Relaxed structures: amorphous Zn0.8Si0.2O1.2 on 4H-SiC

The learned potential PET-MAD made the insulator by melting and quenching. DFT then relaxed each cell, the stacks only partly.

A periodic stack with two interfaces, and hydrogen caps where the channel is cut (C120H24O78Si131Zn44), relaxed in r2SCAN:
397
Lattice="9.2284 5.328 0 -9.2284 5.328 0 0 0 46.3843" pbc="T T T"
Si 1.513 2.666 0.003
Si -6.175 5.299 0.044
Si -0.032 5.334 0.011
Si 9.212 5.329 0.018
Si 1.54 8.012 0.009
Si 4.612 7.978 0.013
C -0.025 1.784 0.623
C 3.059 1.767 0.604
C -4.62 4.43 0.627
C -1.561 4.443 0.621
C 1.521 4.448 0.608
C 4.58 4.429 0.563
C 7.68 4.441 0.641
C -3.098 7.11 0.603
C -0.014 7.114 0.608
C 3.069 7.105 0.63
C 6.155 7.078 0.586
C 1.517 9.771 0.658
Si -0.007 1.777 2.508
Si -4.614 4.438 2.512
Si -1.543 4.44 2.508
Si 1.536 4.441 2.505
Si 4.607 4.435 2.489
Si 7.689 4.44 2.518
Si -6.153 7.102 2.503
Si -3.08 7.104 2.497
Si -0.003 7.106 2.504
Si 3.075 7.103 2.512
Si 6.157 7.097 2.498
Si 1.534 9.768 2.526
C -1.538 0.888 3.142
C 1.538 0.888 3.142
C -6.152 3.552 3.142
C -3.076 3.552 3.142
C 0 3.552 3.142
C 3.076 3.552 3.142
C 6.152 3.552 3.142
C -4.614 6.216 3.142
C -1.538 6.216 3.142
C 1.538 6.216 3.142
C 4.614 6.216 3.142
C 0 8.88 3.142
Si -1.538 0.888 5.036
Si 1.538 0.888 5.036
Si -6.152 3.552 5.036
Si -3.076 3.552 5.036
Si 0 3.552 5.036
Si 3.076 3.552 5.036
Si 6.152 3.552 5.036
Si -4.614 6.216 5.036
Si -1.538 6.216 5.036
Si 1.538 6.216 5.036
Si 4.614 6.216 5.036
Si 0 8.88 5.036
C -3.076 1.776 5.666
C 0 1.776 5.666
C 3.076 1.776 5.666
C -7.69 4.44 5.666
C -4.614 4.44 5.666
C -1.538 4.44 5.666
C 1.538 4.44 5.666
C 4.614 4.44 5.666
C 7.69 4.44 5.666
C -3.076 7.104 5.666
C 0 7.104 5.666
C 3.076 7.104 5.666
Si -3.076 1.776 7.554
Si 0 1.776 7.554
Si 3.076 1.776 7.554
Si -7.69 4.44 7.554
Si -4.614 4.44 7.554
Si -1.538 4.44 7.554
Si 1.538 4.44 7.554
Si 4.614 4.44 7.554
Si 7.69 4.44 7.554
Si -3.076 7.104 7.554
Si 0 7.104 7.554
Si 3.076 7.104 7.554
C 0 0 8.178
C -4.614 2.664 8.178
C -1.538 2.664 8.178
C 1.538 2.664 8.178
C 4.614 2.664 8.178
C -6.152 5.328 8.178
C -3.076 5.328 8.178
C 0 5.328 8.178
C 3.076 5.328 8.178
C 6.152 5.328 8.178
C -1.538 7.992 8.178
C 1.538 7.992 8.178
Si 0 0 10.071
Si -4.614 2.664 10.071
Si -1.538 2.664 10.071
Si 1.538 2.664 10.071
Si 4.614 2.664 10.071
Si -6.152 5.328 10.071
Si -3.076 5.328 10.071
Si 0 5.328 10.071
Si 3.076 5.328 10.071
Si 6.152 5.328 10.071
Si -1.538 7.992 10.071
Si 1.538 7.992 10.071
C -3.076 1.776 10.702
C 0 1.776 10.702
C 3.076 1.776 10.702
C -7.69 4.44 10.702
C -4.614 4.44 10.702
C -1.538 4.44 10.702
C 1.538 4.44 10.702
C 4.614 4.44 10.702
C 7.69 4.44 10.702
C -3.076 7.104 10.702
C 0 7.104 10.702
C 3.076 7.104 10.702
H -3.076 1.776 11.772
H 0 1.776 11.772
H 3.076 1.776 11.772
H -7.69 4.44 11.772
H -4.614 4.44 11.772
H -1.538 4.44 11.772
H 1.538 4.44 11.772
H 4.614 4.44 11.772
H 7.69 4.44 11.772
H -3.076 7.104 11.772
H 0 7.104 11.772
H 3.076 7.104 11.772
H -3.076 1.776 15.632
H 0 1.776 15.632
H 3.076 1.776 15.632
H -7.69 4.44 15.632
H -4.614 4.44 15.632
H -1.538 4.44 15.632
H 1.538 4.44 15.632
H 4.614 4.44 15.632
H 7.69 4.44 15.632
H -3.076 7.104 15.632
H 0 7.104 15.632
H 3.076 7.104 15.632
C -3.076 1.776 16.702
C 0 1.776 16.702
C 3.076 1.776 16.702
C -7.69 4.44 16.702
C -4.614 4.44 16.702
C -1.538 4.44 16.702
C 1.538 4.44 16.702
C 4.614 4.44 16.702
C 7.69 4.44 16.702
C -3.076 7.104 16.702
C 0 7.104 16.702
C 3.076 7.104 16.702
Si 0 0 17.333
Si -4.614 2.664 17.333
Si -1.538 2.664 17.333
Si 1.538 2.664 17.333
Si 4.614 2.664 17.333
Si -6.152 5.328 17.333
Si -3.076 5.328 17.333
Si 0 5.328 17.333
Si 3.076 5.328 17.333
Si 6.152 5.328 17.333
Si -1.538 7.992 17.333
Si 1.538 7.992 17.333
C 0 0 19.227
C -4.614 2.664 19.227
C -1.538 2.664 19.227
C 1.538 2.664 19.227
C 4.614 2.664 19.227
C -6.152 5.328 19.227
C -3.076 5.328 19.227
C 0 5.328 19.227
C 3.076 5.328 19.227
C 6.152 5.328 19.227
C -1.538 7.992 19.227
C 1.538 7.992 19.227
Si -3.076 1.776 19.85
Si 0 1.776 19.85
Si 3.076 1.776 19.85
Si -7.69 4.44 19.85
Si -4.614 4.44 19.85
Si -1.538 4.44 19.85
Si 1.538 4.44 19.85
Si 4.614 4.44 19.85
Si 7.69 4.44 19.85
Si -3.076 7.104 19.85
Si 0 7.104 19.85
Si 3.076 7.104 19.85
C -3.076 1.776 21.738
C 0 1.776 21.738
C 3.076 1.776 21.738
C -7.69 4.44 21.738
C -4.614 4.44 21.738
C -1.538 4.44 21.738
C 1.538 4.44 21.738
C 4.614 4.44 21.738
C 7.69 4.44 21.738
C -3.076 7.104 21.738
C 0 7.104 21.738
C 3.076 7.104 21.738
Si -1.538 0.888 22.369
Si 1.538 0.888 22.369
Si -6.152 3.552 22.369
Si -3.076 3.552 22.369
Si 0 3.552 22.369
Si 3.076 3.552 22.369
Si 6.152 3.552 22.369
Si -4.614 6.216 22.369
Si -1.538 6.216 22.369
Si 1.538 6.216 22.369
Si 4.614 6.216 22.369
Si 0 8.88 22.369
C -1.538 0.888 24.262
C 1.538 0.888 24.262
C -6.152 3.552 24.262
C -3.076 3.552 24.262
C 0 3.552 24.262
C 3.076 3.552 24.262
C 6.152 3.552 24.262
C -4.614 6.216 24.262
C -1.538 6.216 24.262
C 1.538 6.216 24.262
C 4.614 6.216 24.262
C 0 8.88 24.262
Si -0.002 1.772 24.835
Si -3.072 1.776 24.883
Si -7.685 4.436 24.887
Si -4.615 4.442 24.905
Si -1.534 4.445 24.885
Si 1.546 4.444 24.899
Si 4.614 4.433 24.905
Si -6.148 7.099 24.892
Si -3.075 7.106 24.908
Si 0.001 7.106 24.911
Si 3.081 7.099 24.919
Si -1.537 9.767 24.891
C 0.004 1.767 26.676
C -3.048 1.782 26.77
C -7.674 4.436 26.786
C -4.604 4.447 26.817
C -1.516 4.449 26.78
C 1.564 4.441 26.804
C 4.628 4.417 26.809
C 7.705 4.449 26.789
C -6.15 7.092 26.791
C -3.067 7.107 26.811
C 0.011 7.115 26.813
C 3.103 7.095 26.842
Si 0.024 0.015 27.316
Si 1.516 2.643 27.322
Si -1.488 2.668 27.314
Si -4.564 2.661 27.435
Si -6.155 5.321 27.438
Si -3.043 5.333 27.416
Si 0.025 5.334 27.421
Si 6.157 5.334 27.393
Si 1.554 8.001 27.443
Si 3.117 5.303 27.471
Si -4.62 7.965 27.456
Si -1.533 8.01 27.461
O 1.317 2.425 28.936
O 0.097 0.172 28.994
O -1.257 2.635 28.974
O 6.109 5.396 29.026
O -4.384 2.71 29.072
O -6.187 5.288 29.13
O -2.995 5.317 29.071
O 0.085 5.334 29.058
O 3.149 5.266 29.142
O -4.724 7.866 29.112
O 1.579 8.041 29.086
O -1.617 8.115 29.085
Si -0.143 1.648 29.81
Zn -4.561 4.426 29.933
Zn 1.645 6.221 29.924
Zn 2.882 1.83 30.096
Zn -3.048 1.813 30.23
Zn 7.543 4.468 30.229
Zn -1.353 4.938 30.272
Zn -3.141 7.337 30.26
Zn 1.49 9.536 30.346
Zn 4.641 4.918 30.385
O -1.365 1.06 30.832
O 0.906 1.876 31.094
O 5.91 3.76 31.275
O -1.98 6.348 31.487
O -0.158 9.312 31.481
Zn -0.52 7.468 31.644
O 1.24 6.603 31.726
O 4.938 6.643 31.661
O -0.943 3.672 31.762
O -4.104 4.594 31.773
O -5.709 6.755 31.909
O -6.676 4.297 32.041
Si 0.244 2.725 32.345
Si -5.404 5.249 32.544
O 1.451 3.698 32.891
Zn -2.463 4.439 32.943
Zn 2.253 7.907 32.876
Zn 8.674 5.133 32.986
Zn 6.177 3.713 33.16
Zn 0.803 5.485 33.322
Si 5.15 6.915 33.279
O -0.07 1.579 33.456
Zn 2.972 2.588 33.455
O -2.997 2.711 33.775
O 5.736 5.542 33.961
O 3.706 7.261 33.951
O -5.123 5.312 34.109
O -1.069 5.337 34.105
O 4.741 2.945 34.206
O 1.062 7.186 34.336
O -1.358 9.117 34.269
Zn -0.665 7.526 35.111
Zn 4.574 4.586 35.179
O 2.43 2.08 35.334
Zn 0.537 1.79 35.386
Zn -4.92 6.706 35.415
Zn -2.525 2.275 35.717
Si -0.876 4.81 35.663
Zn 2.465 7.125 35.685
O 0.366 3.803 35.775
O -1.043 1.129 36.118
O -2.286 4.162 36.124
Zn 7.618 4.72 36.11
O 3.224 5.432 36.163
Zn 2.178 3.752 36.438
O -0.673 6.152 36.567
O 5.682 4.332 36.901
O -3.621 6.928 36.925
O 1.882 7.786 37.404
O -1.401 8.483 37.359
Zn -2.818 5.335 37.57
O 5.719 7.237 37.564
Si -3.014 8.296 37.636
Zn 4.418 5.711 37.727
O 3.113 3.444 38.025
Zn 0.115 7.295 38.114
Zn 2.942 8.192 38.872
Si -3.085 2.579 38.989
O -2.58 4.144 38.994
O -3.309 8.235 39.232
Si 2.789 4.145 39.412
O 3.457 5.661 39.458
O -4.515 2.729 39.832
O -2.026 1.734 39.9
O 1.249 3.991 39.882
O -0.178 6.769 39.968
O -4.665 6.126 40.101
O 2.107 9.171 40.239
Si -4.29 7.664 40.431
O 3.596 3.245 40.549
Zn -0.266 4.856 40.652
Zn -3.581 4.638 40.825
Zn -6.245 5.229 41.136
Zn 1.084 7.89 41.14
Zn 4.295 6.671 41.153
Si -1.644 1.734 41.527
Zn -1.649 7.138 41.466
Zn 1.628 2.853 41.55
O -1.875 5.182 41.726
O -3.466 7.837 41.838
O -0.396 2.747 41.88
O 7.692 5.594 42.126
O -3.012 2.429 42.195
O -6.903 6.592 42.264
O 2.658 7.075 42.413
O -0.312 8.134 42.413
O -4.799 4.587 42.489
O 4.297 5.197 42.484
O 1.578 4.623 42.568
Si 2.803 5.543 43.098
Zn -2.716 4.179 43.312
Zn 5.315 3.808 43.398
Zn -1.067 9.669 43.498
Zn 0.106 3.661 43.748
Zn -4.761 6.158 43.727
Zn 3.206 8.685 43.697
Zn 1.475 0.884 43.893
Zn 6.117 6.88 43.93
Zn 0.019 7.105 43.997
O -1.604 2.776 44.682
O 6.191 5.159 44.702
O -3.155 5.381 44.721
O -0.094 5.352 44.745
O 2.969 5.435 44.707
O -4.678 7.898 44.663
O -1.547 8.106 44.739
O 0.008 0.021 44.76
O 1.442 2.65 44.757
O -6.216 5.228 44.775
O 4.668 7.929 44.755
O 1.578 8.046 44.758
Si 3.038 5.35 46.349
Si -4.642 7.969 46.323
Si -1.55 2.684 46.352
Si -3.092 5.334 46.355
Si 6.147 5.276 46.372
Si -1.566 8.013 46.37
